Relaxed structures from a DFT study of an O vacancy near the interface of HfSiO4 on Si(001)

They can include metastable forms and reference structures, such as a clean host or a free molecule. Learned potentials proposed many of the starting structures, and made any amorphous part.

A periodic cell (H4Hf19O87Si123), relaxed in r2SCAN:
233
Lattice="10.8885 0 0 0 10.8885 0 -1.2979 0.0441 32.6726" pbc="T T T"
O 1.186 3.962 0.049
O 3.583 6.873 0.014
O 9.213 1.49 0.168
Si 0.265 5.276 0.416
Si 4.803 5.81 0.378
Si 5.595 10.311 0.44
Si 8.089 2.588 0.628
Si 7.406 8.71 0.599
Si 10.314 0.405 0.706
Si 2.264 2.907 0.719
Si 2.539 7.986 0.673
Si 6.464 1.304 1.746
Si 9.334 4.247 1.723
Si 6.432 6.911 1.75
Si 3.827 9.567 1.844
Si 3.828 4.19 1.864
Si 9.162 9.612 1.876
Si 1.03 1.453 2.041
Si 1.104 6.78 2.025
Si 5.17 2.735 3.135
Si 7.874 5.539 3.067
Si 2.453 0.032 3.222
Si 10.546 8.211 3.2
Si 7.833 0.076 3.264
Si 10.572 2.894 3.28
Si 5.113 8.182 3.258
Si 2.492 5.468 3.354
Si 6.553 4.127 4.481
Si 3.795 1.423 4.565
Si 9.214 1.464 4.588
Si 9.181 6.857 4.551
Si 1.067 9.556 4.559
Si 6.486 9.568 4.603
Si 1.076 4.144 4.673
Si 3.813 6.856 4.677
Si 5.133 0.055 5.948
Si 10.6 0.065 5.907
Si 7.865 2.803 5.941
Si 5.207 5.46 5.931
Si 10.564 5.523 5.949
Si 2.434 2.745 5.973
Si 2.413 8.223 5.973
Si 7.853 8.206 5.952
Si 1.066 1.384 7.328
Si 6.51 1.419 7.292
Si 3.817 4.121 7.294
Si 9.231 4.142 7.325
Si 6.523 6.829 7.336
Si 1.045 6.863 7.314
Si 3.779 9.585 7.333
Si 9.243 9.581 7.275
Si 7.874 0.04 8.636
Si 2.433 5.488 8.635
Si 2.422 0.039 8.71
Si -0.296 2.763 8.679
Si 5.164 2.769 8.665
Si 7.882 5.482 8.713
Si -0.301 8.227 8.663
Si 5.144 8.201 8.684
Si 3.818 1.416 10.031
Si 9.21 1.388 10.024
Si 1.1 4.128 10.019
Si 3.765 6.833 10.039
Si 9.248 6.868 10.044
Si 6.536 9.566 10.03
Si 6.506 4.109 10.063
Si 1.058 9.545 10.058
Si -0.323 0.021 11.379
Si 5.178 0.05 11.384
Si 7.844 2.713 11.42
Si 2.485 2.791 11.387
Si -0.259 5.5 11.37
Si 5.132 5.482 11.405
Si 2.415 8.18 11.432
Si 7.881 8.203 11.421
Si 1.1 1.387 12.64
Si 9.247 4.121 12.668
Si 3.828 9.568 12.723
Si 6.484 1.363 12.85
Si 3.826 4.128 12.831
Si 1.066 6.811 12.826
Si 6.491 6.836 12.765
Si 9.229 9.568 12.803
Si -0.234 2.76 13.945
Si 2.438 0.047 14.018
Si 7.847 5.4 14.045
Si 5.167 8.249 14.143
Si 5.149 2.749 14.249
Si 2.462 5.477 14.21
Si -0.323 8.179 14.168
Si 7.847 10.87 14.217
Si 9.315 1.449 15.314
Si 1.061 4.031 15.438
Si 9.088 6.818 15.43
Si 1.152 9.562 15.415
Si 3.671 1.379 15.525
Si 3.856 6.872 15.55
Si 6.606 4.07 15.589
Si 6.527 9.489 15.69
Si -0.128 0.191 16.621
Si -0.502 5.297 16.587
Si 5.621 5.874 16.718
Si 8.359 2.961 16.826
Si 2.742 8.52 16.834
Si 4.905 10.776 16.834
Si 2.018 2.437 16.918
Si 7.328 7.532 16.891
O 9.36 4.204 17.267
O 0.902 1.265 17.391
O 3.858 9.627 17.536
H 9.982 10.335 17.642
O 0.317 6.189 17.67
O 5.379 0.786 18.131
O 8.211 2.048 18.145
H 5.243 5.527 18.11
O 2.088 8.194 18.302
O 2.385 2.955 18.41
O 7.647 7.502 18.505
Hf 0.596 7.144 19.318
O 3.167 0.609 19.639
Si 4.801 0.96 19.625
O 9.92 8.535 19.785
O -0.299 0.431 19.875
Hf 3.205 9.381 19.923
Hf 8.842 1.704 20
Hf 1.542 2.057 20.02
O 9.835 5.847 20.018
O 4.155 7.692 20.111
O -0.1 3.216 20.172
O 5.115 2.403 20.257
O 4.345 5.008 20.274
O 1.951 6.199 20.313
O 7.497 0.383 20.375
Hf 8.263 7.241 20.362
O 1.279 9.184 20.366
O 8.343 3.622 20.509
Si -0.221 9.812 20.527
O 5.202 10.491 20.495
Si 9.749 4.358 20.75
Si 3.513 6.328 20.75
Si 4.272 3.583 21.031
O 2.743 3.106 21.145
O 7.591 8.938 21.263
Si 6.612 10.303 21.473
O 7.064 6.177 21.67
O 1.452 0.916 21.942
O 9.311 1.641 22.141
O 3.173 9.708 22.098
O -0.623 9.875 22.082
O -0.851 4.7 22.316
O 3.589 6.528 22.332
O 9.31 7.306 22.36
O 4.959 3.837 22.512
O 5.723 9.163 22.616
O 6.898 0.458 22.743
Si 2.706 0.241 22.792
O 3.962 1.198 23.066
Si 8.021 1.567 23.171
Si 9.704 5.994 23.246
Hf 7.33 7.918 23.158
Hf -0.156 0.339 23.35
Hf 6.563 5.002 23.368
Hf 4.104 8.134 23.365
O 7.214 2.938 23.496
O 5.734 6.871 23.905
O 2.057 7.985 24.039
O 8.286 5.79 24.052
Hf 4.735 2.604 24.21
O 0.063 6.157 24.241
O 1.868 10.89 24.172
O 8.939 0.873 24.355
O 7.889 8.973 24.639
Si 1.385 6.787 24.914
O -0.206 9.918 24.922
O 3.136 3.089 25.241
O 5.679 4.336 25.223
O 2.532 5.653 25.189
O 3.947 9.159 25.18
Hf 1.709 9.424 25.799
Hf 8.874 10.14 25.795
Si 2.63 4.346 26.146
Si 5.97 1.234 26.24
O 1.046 7.617 26.266
O 7.33 0.365 26.605
Si 4.501 9.48 26.675
O 4.865 0.152 26.766
O 1.157 4.253 26.846
O 9.667 1.176 26.911
O 5.644 8.448 27.17
Hf 5.817 4.377 27.261
O 0.935 10.542 27.287
O 6.328 2.425 27.382
O 3.68 4.466 27.407
O 8.978 8.996 27.396
O 3.137 9.314 27.53
O 7.641 4.995 27.697
Si 0.011 0.794 27.846
O 1.026 2.016 28.323
Hf 8.102 1.158 28.451
O 5.093 6.212 28.546
O 9.554 3.38 28.705
Hf 0.591 4.154 28.676
Si 5.691 7.732 28.651
Si 8.671 4.766 28.921
Si 8.366 8.891 28.877
O 3.5 0.881 29.017
O -0.887 5.758 28.997
O 7.264 7.702 29.077
O -0.844 0.435 29.205
O 7.644 10.299 29.23
Si 2.233 1.708 29.474
O 5.344 3.849 29.475
Hf 3.673 5.048 29.638
O 1.648 5.763 29.559
O 4.737 8.552 29.652
Hf 3.228 9.836 29.696
O 2.361 3.32 29.789
O 7.294 2.113 29.932
O 9.668 8.578 29.868
O 1.491 8.802 29.859
O 7.768 4.65 30.276
Hf 0.184 7.091 30.327
Si 6.626 3.471 30.433
O 1.502 0.647 30.479
Hf 0.033 10.157 30.68
O 3.942 5.391 31.532
O 3.771 10.345 31.575
O -0.894 6.138 31.681
H 6.546 8.364 31.904
O 6.139 3.333 31.963
O 0.387 8.512 32.029
O -1.092 10.843 32.062
H 1.654 2.234 32.293

A periodic cell (H4Hf19O87Si123, charge +1, net moment 1 μB), relaxed in r2SCAN:
233
Lattice="10.8885 0 0 0 10.8885 0 -1.2979 0.0441 32.6726" pbc="T T T"
O 1.201 3.939 0.047
O 3.591 6.819 -0.001
O 9.239 1.48 0.14
Si 4.821 5.766 0.387
Si 5.643 10.302 0.428
Si 0.281 5.247 0.45
Si 8.105 2.565 0.627
Si 7.43 8.68 0.592
Si 10.347 0.396 0.682
Si 2.276 2.878 0.718
Si 2.587 7.948 0.705
Si 9.347 4.22 1.732
Si 6.449 6.887 1.748
Si 6.493 1.279 1.754
Si 3.869 9.553 1.834
Si 3.843 4.154 1.869
Si 9.194 9.593 1.851
Si 1.043 1.433 2.046
Si 1.13 6.755 2.044
Si 5.19 2.706 3.137
Si 7.886 5.516 3.069
Si 2.471 0.006 3.214
Si 10.564 8.194 3.197
Si 7.865 0.047 3.259
Si 10.587 2.871 3.287
Si 5.138 8.163 3.257
Si 2.516 5.438 3.365
Si 6.564 4.107 4.482
Si 9.193 6.84 4.547
Si 3.807 1.398 4.562
Si 9.229 1.441 4.591
Si 1.083 9.538 4.556
Si 6.509 9.548 4.601
Si 1.088 4.122 4.678
Si 3.831 6.84 4.677
Si 5.145 0.033 5.944
Si 10.614 0.045 5.907
Si 7.874 2.782 5.94
Si 5.218 5.442 5.932
Si 10.573 5.505 5.947
Si 2.444 2.721 5.973
Si 2.424 8.203 5.97
Si 7.866 8.184 5.953
Si 1.073 1.367 7.33
Si 6.514 1.403 7.29
Si 3.821 4.105 7.291
Si 9.236 4.125 7.322
Si 1.051 6.847 7.311
Si 6.531 6.812 7.337
Si 3.787 9.567 7.329
Si 9.251 9.564 7.274
Si 7.876 0.023 8.632
Si 2.435 5.471 8.631
Si 2.427 0.02 8.709
Si -0.294 2.746 8.676
Si 5.165 2.752 8.661
Si 7.886 5.464 8.712
Si -0.297 8.21 8.661
Si 5.146 8.183 8.681
Si 3.817 1.403 10.028
Si 9.206 1.373 10.021
Si 1.096 4.116 10.015
Si 3.762 6.819 10.035
Si 9.248 6.854 10.04
Si 6.534 9.553 10.025
Si 6.502 4.095 10.06
Si 1.056 9.53 10.055
Si 5.174 0.035 11.381
Si 7.836 2.699 11.415
Si 2.476 2.777 11.38
Si -0.264 5.487 11.368
Si 5.126 5.469 11.401
Si 2.409 8.165 11.428
Si 7.877 8.191 11.414
Si -0.332 10.892 11.375
Si 1.086 1.374 12.633
Si 9.234 4.111 12.66
Si 3.817 9.557 12.719
Si 6.476 1.35 12.848
Si 3.811 4.117 12.822
Si 1.055 6.804 12.825
Si 6.481 6.832 12.755
Si 9.218 9.554 12.804
Si -0.253 2.745 13.934
Si 2.422 0.035 14.011
Si 7.836 5.399 14.033
Si 5.157 8.242 14.137
Si 5.127 2.734 14.237
Si 2.449 5.467 14.202
Si -0.338 8.168 14.174
Si 7.831 10.853 14.22
Si 9.303 1.432 15.315
Si 1.033 4.025 15.419
Si 9.066 6.811 15.437
Si 1.135 9.56 15.419
Si 3.646 1.37 15.52
Si 3.847 6.862 15.539
Si 6.572 4.075 15.558
Si 6.501 9.484 15.699
Si -0.135 0.192 16.639
Si -0.536 5.272 16.58
Si 5.603 5.866 16.719
Si 8.31 2.965 16.775
Si 2.726 8.502 16.819
Si 4.877 10.782 16.842
Si 1.993 2.445 16.897
Si 7.302 7.527 16.896
O 9.332 4.171 17.266
O 0.883 1.273 17.438
O 3.823 9.628 17.563
O 0.272 6.132 17.697
H 9.973 10.342 17.665
O 5.343 0.816 18.131
O 8.1 2.078 18.125
H 5.226 5.505 18.108
O 2.073 8.141 18.284
O 2.351 2.994 18.385
O 7.61 7.504 18.517
Hf 0.551 7.143 19.298
O 3.138 0.634 19.632
Si 4.765 0.999 19.625
O 9.885 8.526 19.776
Hf 3.176 9.391 19.847
O -0.401 0.466 19.907
Hf 8.777 1.759 19.905
Hf 1.5 2.055 19.948
O 9.756 5.815 20.051
O 4.099 7.706 20.144
O -0.188 3.174 20.215
O 4.256 5.03 20.239
O 5.057 2.444 20.266
O 1.245 9.261 20.276
O 1.872 6.23 20.355
Hf 8.213 7.25 20.373
O 7.53 0.434 20.453
Si -0.271 9.821 20.495
O 5.207 10.526 20.466
O 8.317 3.552 20.7
Si 9.717 4.354 20.832
Si 3.443 6.34 20.761
Si 4.174 3.614 21.018
O 2.642 3.131 21.09
O 7.582 8.97 21.273
Si 6.579 10.318 21.477
O 6.985 6.213 21.666
O 1.436 0.893 21.9
O 3.168 9.729 22.044
O -0.63 9.85 22.061
O 3.53 6.513 22.348
O -0.839 4.727 22.378
O 9.249 7.315 22.382
O 4.772 3.942 22.516
O 5.694 9.165 22.584
Si 2.728 0.265 22.732
O 6.796 0.457 22.758
O 3.901 1.317 22.929
O 9.262 1.546 22.927
Hf 7.299 7.955 23.179
Hf -0.074 0.32 23.281
Hf 6.43 5.062 23.347
Si 9.644 6.017 23.291
Hf 4.053 8.157 23.307
Si 7.711 1.599 23.429
O 6.959 3.014 23.455
O 5.684 6.926 23.913
O 8.199 5.792 24.044
O 2.002 8.076 24.033
O 1.93 10.888 24.145
Hf 4.482 2.72 24.224
O -0.024 6.258 24.31
O 7.858 9.052 24.655
Si 1.31 6.911 24.943
O -0.366 10.201 24.947
O 7.803 1.13 25.028
O 3.997 9.127 25.139
O 2.861 3.234 25.182
O 5.564 4.37 25.245
O 2.464 5.81 25.284
O 5.217 1.405 25.497
Hf 1.846 9.516 25.811
Hf 8.78 10.134 25.95
Si 6.636 1.357 26.2
Si 2.544 4.464 26.19
O 0.993 7.8 26.267
Si 4.705 9.379 26.603
O 1.093 4.376 26.933
O 9.594 1.095 26.977
O 7.136 0.122 27.134
O 5.653 8.149 27.111
O 6.814 2.594 27.228
Hf 5.852 4.413 27.271
O 0.98 10.574 27.263
O 3.67 4.481 27.392
O 3.29 9.457 27.442
O 8.958 8.974 27.491
O 7.648 5.112 27.726
Si 0.025 0.788 27.838
O 1.03 2.026 28.283
Hf 8.187 1.059 28.72
Hf 0.566 4.136 28.749
O 5.132 6.133 28.659
Si 5.74 7.646 28.676
O 9.516 3.347 28.753
O 3.563 0.905 28.891
Si 8.654 4.759 28.944
Si 8.427 8.823 29.015
O -0.879 5.717 29.074
O 7.303 7.653 29.143
O -0.739 0.41 29.243
Si 2.286 1.693 29.394
O 5.335 3.74 29.411
O 1.673 5.722 29.607
O 4.801 8.57 29.585
O 7.805 10.208 29.554
Hf 3.672 4.99 29.659
Hf 3.314 9.87 29.678
O 2.376 3.283 29.782
O -1.096 8.512 29.895
O 1.611 8.79 29.876
O 7.205 2.033 30.03
O 7.724 4.599 30.277
O 1.615 0.605 30.409
Hf 0.257 7.045 30.411
Si 6.577 3.437 30.453
Hf 0.148 10.118 30.713
O 3.965 5.332 31.542
O 3.862 10.374 31.542
O -0.88 6.127 31.723
H 6.557 8.328 31.893
O 6.103 3.331 31.987
O 0.446 8.492 32.052
O -1.008 10.859 32.05
H 1.652 2.204 32.281

A periodic cell (H4Hf19O87Si123, charge +2), relaxed in r2SCAN:
233
Lattice="10.8885 0 0 0 10.8885 0 -1.2979 0.0441 32.6726" pbc="T T T"
O 1.194 3.94 0.06
O 9.222 1.481 0.161
Si 4.797 5.769 0.401
Si 0.267 5.239 0.476
Si 5.636 10.318 0.539
Si 7.414 8.69 0.635
Si 10.322 0.401 0.729
Si 8.097 2.571 0.661
Si 2.267 2.878 0.734
Si 2.564 7.947 0.72
Si 6.493 1.299 1.808
Si 9.339 4.222 1.761
Si 6.431 6.883 1.763
Si 3.83 4.157 1.886
Si 3.84 9.545 1.875
Si 9.181 9.596 1.891
Si 1.035 1.438 2.067
Si 1.118 6.754 2.065
Si 7.877 5.522 3.089
Si 2.456 0.012 3.244
Si 5.178 2.722 3.171
Si 10.559 8.196 3.223
Si 7.86 0.052 3.3
Si 10.583 2.875 3.312
Si 5.127 8.156 3.283
Si 2.509 5.441 3.384
Si 6.562 4.115 4.507
Si 3.8 1.402 4.585
Si 9.231 1.446 4.619
Si 9.187 6.842 4.566
Si 1.076 9.539 4.583
Si 6.499 9.547 4.624
Si 1.085 4.125 4.699
Si 3.825 6.837 4.701
Si 10.615 0.049 5.933
Si 5.142 0.037 5.962
Si 2.442 2.726 5.993
Si 7.874 2.788 5.961
Si 5.218 5.446 5.955
Si 10.571 5.509 5.963
Si 2.424 8.206 5.991
Si 7.864 8.188 5.971
Si 1.077 1.371 7.349
Si 6.517 1.405 7.303
Si 3.824 4.106 7.308
Si 9.24 4.13 7.339
Si 1.052 6.847 7.326
Si 3.79 9.57 7.347
Si 9.25 9.566 7.29
Si 6.534 6.816 7.354
Si 7.88 0.028 8.644
Si 2.439 5.472 8.645
Si 2.434 0.025 8.723
Si -0.288 2.752 8.692
Si 5.171 2.756 8.673
Si 7.893 5.47 8.725
Si -0.291 8.213 8.671
Si 5.154 8.189 8.696
Si 3.829 1.405 10.039
Si 9.215 1.376 10.029
Si 1.106 4.117 10.032
Si 3.77 6.822 10.041
Si 6.544 9.558 10.04
Si 6.512 4.099 10.066
Si 9.259 6.858 10.05
Si 1.064 9.533 10.061
Si 5.186 0.042 11.393
Si 7.848 2.704 11.417
Si 2.49 2.773 11.393
Si -0.25 5.496 11.379
Si 5.138 5.473 11.402
Si 2.421 8.17 11.43
Si 7.898 8.2 11.423
Si -0.319 10.896 11.378
Si 1.103 1.363 12.643
Si 9.25 4.112 12.658
Si 6.499 6.837 12.747
Si 3.826 9.559 12.722
Si 3.829 4.119 12.823
Si 1.073 6.815 12.832
Si 9.244 9.561 12.813
Si 6.496 1.358 12.852
Si -0.23 2.748 13.927
Si 7.85 5.402 14.02
Si 2.429 10.905 14.031
Si 5.18 8.252 14.123
Si 5.145 2.739 14.237
Si 2.471 5.474 14.197
Si -0.306 8.183 14.189
Si 7.862 10.87 14.219
Si 9.338 1.444 15.319
Si 1.056 4.032 15.407
Si 9.086 6.817 15.412
Si 3.659 1.369 15.51
Si 3.885 6.862 15.52
Si 1.165 9.548 15.486
Si 6.591 4.084 15.551
Si 6.523 9.502 15.677
Si -0.511 5.287 16.554
Si -0.106 0.215 16.666
Si 5.63 5.874 16.712
Si 8.338 2.994 16.753
Si 7.322 7.544 16.848
Si 2.804 8.474 16.849
Si 4.907 10.797 16.828
Si 2.026 2.463 16.884
O 9.361 4.194 17.263
O 0.911 1.304 17.479
O 0.326 6.173 17.641
O 3.884 9.628 17.593
H 9.981 10.385 17.69
O 5.362 0.862 18.099
O 8.103 2.108 18.102
H 5.254 5.546 18.113
O 2.412 3.018 18.367
O 2.291 8.02 18.359
O 7.636 7.54 18.471
Hf 0.611 7.155 19.25
O 3.16 0.642 19.634
Si 4.785 1.02 19.592
O 9.961 8.527 19.726
O -0.399 0.482 19.913
Hf 8.787 1.781 19.867
Hf 1.523 2.06 19.888
Hf 3.246 9.401 19.854
O 9.797 5.812 19.962
O -0.177 3.169 20.122
O 5.072 2.465 20.244
O 1.298 9.331 20.183
O 4.195 5.081 20.299
Hf 8.29 7.248 20.286
O 7.532 0.456 20.405
O 1.772 6.198 20.445
O 5.23 10.514 20.393
Si -0.228 9.834 20.458
O 3.994 7.733 20.611
O 8.347 3.569 20.689
Si 9.761 4.361 20.756
Si 4.179 3.62 21.006
Si 3.301 6.27 20.958
O 2.651 3.123 21.069
O 7.715 8.987 21.191
Si 6.627 10.28 21.387
O 7.096 6.176 21.583
O 1.424 0.948 21.911
O -0.545 9.833 22.042
O 3.168 9.801 22.057
O -0.741 4.721 22.288
O 9.326 7.313 22.314
O 5.776 9.077 22.375
O 4.82 3.949 22.487
O 3.324 6.351 22.56
Si 2.718 0.321 22.748
O 6.794 0.38 22.716
O 9.215 1.536 22.907
O 3.885 1.371 22.952
Hf 7.362 7.927 23.068
Hf 4.102 8.125 23.091
Hf -0.094 0.373 23.219
Si 9.76 6.014 23.199
Hf 6.551 5.025 23.252
Si 7.663 1.536 23.406
O 6.914 2.946 23.457
O 5.742 6.84 23.725
O 8.324 5.744 23.967
O 1.89 0.036 24.15
O 0.177 6.27 24.116
Hf 4.492 2.788 24.216
O 2.237 8.176 24.244
O 7.923 8.966 24.599
O 4.701 9.163 24.789
O 7.736 1.069 25.014
Si 1.375 6.956 24.95
O -0.424 10.31 24.964
O 2.851 3.337 25.127
O 5.62 4.365 25.255
O 5.134 1.412 25.504
O 2.5 5.924 25.496
Hf 1.464 9.621 25.772
Hf 8.669 10.098 25.943
O 0.723 7.845 26.148
Si 6.559 1.317 26.174
Si 2.54 4.477 26.23
Si 4.562 8.952 26.311
O 1.084 4.341 26.948
O 9.468 1.035 27.028
O 3.22 9.405 26.983
O 5.667 8.158 27.109
O 6.957 10.907 27.073
O 6.79 2.511 27.251
Hf 5.841 4.358 27.271
O 3.676 4.407 27.418
O 0.831 10.499 27.434
O 8.868 8.96 27.5
O 7.608 5.095 27.744
Si -0.116 0.773 27.93
O 0.936 1.994 28.295
O 5.047 6.152 28.645
Hf 8.033 1.002 28.72
O 9.492 3.364 28.742
Si 5.684 7.638 28.701
O 3.461 0.819 28.849
Hf 0.526 4.13 28.759
Si 8.631 4.762 28.957
Si 8.365 8.793 29.032
O -0.909 5.731 29.079
O 7.239 7.62 29.162
O -0.885 0.448 29.336
Si 2.21 1.655 29.372
O 5.331 3.746 29.439
O 4.719 8.627 29.498
O 1.643 5.7 29.627
O 7.678 10.156 29.55
Hf 3.641 4.952 29.678
O 2.348 3.24 29.755
O -1.149 8.509 29.903
O 1.593 8.789 29.914
Hf 3.266 9.908 29.851
O 7.17 2.028 30.059
O 7.715 4.598 30.299
O 1.561 0.587 30.425
Hf 0.229 7.03 30.437
Si 6.565 3.446 30.491
Hf 0.071 10.103 30.744
O 3.934 5.322 31.549
O 3.845 10.403 31.633
O -0.902 6.116 31.738
H 6.509 8.379 31.914
O 6.091 3.34 32.02
O 0.406 8.487 32.067
O -1.044 10.837 32.096
H 1.643 2.209 32.292
O 2.272 6.871 32.665

A periodic cell (H4Hf19O87Si123), relaxed in r2SCAN:
233
Lattice="10.8885 0 0 0 10.8885 0 -1.2979 0.0441 32.6726" pbc="T T T"
O 3.602 6.817 0.017
O 9.248 1.481 0.134
O 1.202 3.923 0.059
Si 0.279 5.234 0.428
Si 4.82 5.746 0.369
Si 5.62 10.338 0.418
Si 8.104 2.566 0.602
Si 7.407 8.695 0.564
Si 10.363 0.396 0.657
Si 2.282 2.865 0.719
Si 2.585 7.953 0.674
Si 9.345 4.216 1.716
Si 6.446 6.888 1.724
Si 6.499 1.286 1.75
Si 3.86 9.555 1.823
Si 9.187 9.597 1.82
Si 3.841 4.152 1.867
Si 1.039 1.431 2.046
Si 1.125 6.759 2.015
Si 7.886 5.522 3.049
Si 5.191 2.709 3.132
Si 2.468 0.004 3.207
Si 7.869 0.047 3.243
Si 5.134 8.161 3.237
Si 10.557 8.195 3.171
Si 10.583 2.873 3.278
Si 2.507 5.443 3.347
Si 6.564 4.113 4.469
Si 9.193 6.842 4.529
Si 1.075 9.535 4.54
Si 3.807 1.398 4.552
Si 9.227 1.441 4.579
Si 6.507 9.547 4.582
Si 1.084 4.127 4.666
Si 3.826 6.842 4.66
Si 5.146 0.032 5.931
Si 10.612 0.044 5.895
Si 7.872 2.785 5.927
Si 5.215 5.445 5.918
Si 10.57 5.509 5.935
Si 7.865 8.185 5.937
Si 2.443 2.724 5.959
Si 2.419 8.204 5.955
Si 1.071 1.368 7.315
Si 6.512 1.405 7.277
Si 3.821 4.107 7.278
Si 9.234 4.128 7.309
Si 1.048 6.849 7.3
Si 6.528 6.814 7.322
Si 3.784 9.568 7.315
Si 9.248 9.565 7.261
Si 7.875 0.026 8.619
Si 2.434 5.473 8.619
Si 2.425 0.022 8.696
Si -0.295 2.747 8.662
Si 5.163 2.754 8.65
Si 7.883 5.466 8.699
Si -0.299 8.213 8.651
Si 5.144 8.185 8.667
Si 3.813 1.405 10.017
Si 9.206 1.376 10.009
Si 1.095 4.117 10.001
Si 6.501 4.097 10.049
Si 3.762 6.822 10.024
Si 9.245 6.856 10.029
Si 1.056 9.533 10.045
Si 6.53 9.556 10.012
Si 5.17 0.036 11.369
Si 7.837 2.7 11.405
Si 2.474 2.781 11.371
Si -0.264 5.488 11.354
Si 5.125 5.472 11.39
Si 2.41 8.167 11.419
Si 7.873 8.195 11.402
Si -0.331 10.897 11.365
Si 1.086 1.379 12.627
Si 9.237 4.113 12.648
Si 6.477 6.837 12.745
Si 3.817 9.56 12.713
Si 6.472 1.351 12.833
Si 3.81 4.122 12.813
Si 1.056 6.802 12.813
Si 9.216 9.557 12.79
Si -0.249 2.753 13.931
Si 2.422 0.04 14.004
Si 7.839 5.405 14.015
Si 5.153 8.243 14.136
Si 5.125 2.736 14.224
Si 2.45 5.471 14.2
Si -0.338 8.168 14.154
Si 7.825 10.854 14.204
Si 9.293 1.437 15.294
Si 1.042 4.027 15.424
Si 9.071 6.813 15.42
Si 1.132 9.555 15.401
Si 3.649 1.374 15.514
Si 6.569 4.087 15.536
Si 3.836 6.873 15.547
Si 6.506 9.482 15.692
Si -0.148 0.184 16.605
Si -0.526 5.285 16.574
Si 8.307 2.981 16.75
Si 5.604 5.873 16.706
Si 2.714 8.522 16.833
Si 4.878 10.778 16.83
Si 1.991 2.434 16.904
Si 7.315 7.523 16.893
O 9.333 4.181 17.243
O 0.876 1.259 17.382
O 3.822 9.637 17.541
H 9.96 10.342 17.639
O 0.271 6.15 17.691
O 5.356 0.811 18.112
O 8.085 2.105 18.102
H 5.237 5.495 18.093
O 2.039 8.188 18.29
O 2.344 2.959 18.398
O 7.643 7.479 18.503
Hf 0.564 7.144 19.309
O 3.165 0.635 19.639
Si 4.794 0.995 19.613
O 9.91 8.527 19.786
O -0.37 0.464 19.897
Hf 8.797 1.737 19.86
Hf 3.183 9.408 19.925
Hf 1.544 2.057 20.023
O 9.778 5.778 20.047
O 4.121 7.715 20.08
O 5.097 2.448 20.231
O -0.144 3.167 20.22
O 4.29 5.046 20.214
O 1.909 6.23 20.332
O 1.254 9.252 20.346
O 7.577 0.389 20.387
Hf 8.24 7.215 20.376
Si -0.265 9.827 20.525
O 5.236 10.522 20.453
Si 3.481 6.361 20.742
O 8.375 3.489 20.765
Si 9.76 4.332 20.857
Si 4.247 3.635 21
O 2.716 3.14 21.118
O 7.607 8.943 21.246
Si 6.619 10.295 21.447
O 7.047 6.189 21.661
O 1.463 0.904 21.936
O 3.202 9.745 22.072
O -0.672 9.915 22.072
O 3.564 6.57 22.32
O -0.752 4.724 22.386
O 9.311 7.298 22.36
O 4.874 3.958 22.476
O 5.734 9.152 22.576
O 6.828 0.464 22.676
Si 2.755 0.279 22.774
O 3.964 1.291 22.99
Hf 7.344 7.928 23.162
Si 9.723 6.022 23.294
Hf -0.063 0.278 23.4
O 9.217 1.431 23.426
Hf 6.503 5.012 23.419
Hf 4.121 8.162 23.37
O 6.932 2.922 23.623
Si 7.6 1.462 23.669
O 5.736 6.908 23.901
O 8.281 5.758 24.038
O 2.065 8.119 24.057
O 1.953 0.046 24.187
Hf 4.457 2.788 24.222
O 0.051 6.295 24.311
O 7.972 8.938 24.65
Si 1.374 6.958 24.972
O -0.286 10.084 24.999
O 7.351 0.77 25.15
O 2.789 3.338 25.067
O 4.054 9.272 25.117
O 5.551 4.428 25.187
O 2.552 5.884 25.304
O 5.054 1.885 25.845
Hf 1.897 9.559 25.846
Hf 8.796 10.058 26.006
Si 2.56 4.508 26.164
O 1.08 7.821 26.312
Si 6.197 0.774 26.436
Si 4.794 9.667 26.552
O 9.586 1.068 26.895
O 1.107 4.451 26.897
Hf 5.784 3.829 27.149
O 5.618 8.357 27.106
O 1.004 10.608 27.279
O 7.285 10.695 27.318
O 3.705 4.413 27.359
O 3.37 9.708 27.407
O 6.723 2.074 27.462
O 9.071 8.873 27.516
O 7.466 4.764 27.681
Si 0.009 0.822 27.784
O 1.003 2.081 28.209
Hf 8.161 1.036 28.74
O 9.483 3.284 28.735
Hf 0.511 4.174 28.695
Si 5.673 7.854 28.67
O 3.563 1.08 28.907
Si 8.568 4.664 28.885
O 4.837 6.479 28.88
O -0.994 5.681 28.991
Si 8.429 8.808 29.01
O 7.254 7.678 29.08
O -0.721 0.435 29.198
Si 2.226 1.79 29.366
O 5.312 3.787 29.384
O 1.613 5.771 29.547
Hf 3.665 5.079 29.612
O 4.948 8.979 29.563
Hf 3.308 10.03 29.646
O 7.921 10.181 29.681
O 2.255 3.365 29.777
O 1.635 8.865 29.849
O -1.092 8.477 29.897
O 7.178 2.019 30.087
O 7.694 4.593 30.262
O 1.586 0.663 30.358
Si 6.543 3.436 30.442
Hf 0.229 7.044 30.385
Hf 0.143 10.131 30.643
O 3.925 5.291 31.539
O 3.8 10.487 31.562
O -0.887 6.091 31.693
H 6.537 8.336 31.87
O 6.08 3.351 31.99
O 0.459 8.471 32.011
O -0.948 10.862 32.06
H 1.662 2.182 32.293
